Relaxed crystal structures

RuO2 (P42/mnm), relaxed in r2SCAN+rVV10:
{"group": "P4_2/mnm", "cell": {"a": 4.482, "c": 3.108}, "sites": [["Ru", "2a", 0, 0, 0], ["O", "4f", 0.3046, 0.3046, 0]]}

YRuO3 (Pnma), relaxed in r2SCAN+rVV10:
{"group": "Pnma", "cell": {"a": 5.898, "b": 7.474, "c": 5.138}, "sites": [["Y", "4c", 0.0817, 0.25, 0.9668], ["Ru", "4b", 0, 0, 0.5], ["O", "4c", 0.4398, 0.25, 0.131], ["O", "8d", 0.3123, 0.0579, 0.6759]]}

Ru2O5 (C2/c), relaxed in r2SCAN+rVV10:
{"group": "C2/c", "cell": {"a": 12.194, "b": 4.692, "c": 5.235, "beta": 102.43}, "sites": [["Ru", "8f", 0.1404, 0.2551, 0.2805], ["O", "4e", 0, 0.0835, 0.25], ["O", "8f", 0.101, 0.4307, 0.9601], ["O", "8f", 0.299, 0.4164, 0.3656]]}

LiRuO3 (R3c), relaxed in r2SCAN+rVV10:
{"group": "R3c", "cell": {"a": 4.995, "c": 13.215}, "sites": [["Li", "6a", 0, 0, 0.215], ["Ru", "6a", 0, 0, 0.0027], ["O", "18b", 0.6308, 0.9953, 0.258]]}

GaRuO4 (I41md), relaxed in r2SCAN+rVV10:
{"group": "I4_1md", "cell": {"a": 6.402, "c": 5.995}, "sites": [["Ru", "4a", 0, 0, 0], ["Ga", "4a", 0, 0, 0.4899], ["O", "8b", 0, 0.306, 0.9984], ["O", "8b", 0, 0.3027, 0.4878]]}

TiRuO4 (I41md), relaxed in r2SCAN+rVV10:
{"group": "I4_1md", "cell": {"a": 6.502, "c": 5.942}, "sites": [["Ru", "4a", 0, 0, 0], ["Ti", "4a", 0, 0, 0.4928], ["O", "8b", 0, 0.2984, 0.9983], ["O", "8b", 0, 0.3003, 0.51]]}

AlRuO4 (I41md), relaxed in r2SCAN+rVV10:
{"group": "I4_1md", "cell": {"a": 6.324, "c": 5.83}, "sites": [["Ru", "4a", 0, 0, 0], ["Al", "4a", 0, 0, 0.4882], ["O", "8b", 0, 0.308, 0.9886], ["O", "8b", 0, 0.301, 0.4957]]}

AlRuO4 (P21/c), relaxed in r2SCAN+rVV10:
{"group": "P2_1/c", "cell": {"a": 5.818, "b": 4.482, "c": 5.345, "beta": 123.14}, "sites": [["Ru", "2a", 0, 0, 0], ["Al", "2b", 0.5, 0, 0], ["O", "4e", 0.1577, 0.308, 0.3051], ["O", "4e", 0.6494, 0.3019, 0.3037]]}

AlRuO4 (C2/m), relaxed in r2SCAN+rVV10:
{"group": "C2/m", "cell": {"a": 9.036, "b": 5.633, "c": 4.553, "beta": 92.58}, "sites": [["Ru", "4g", 0, 0.2706, 0], ["Al", "4i", 0.2386, 0, 0.5092], ["O", "8j", 0.152, 0.257, 0.3118], ["O", "4i", 0.094, 0, 0.8127], ["O", "4i", 0.6144, 0, 0.7913]]}
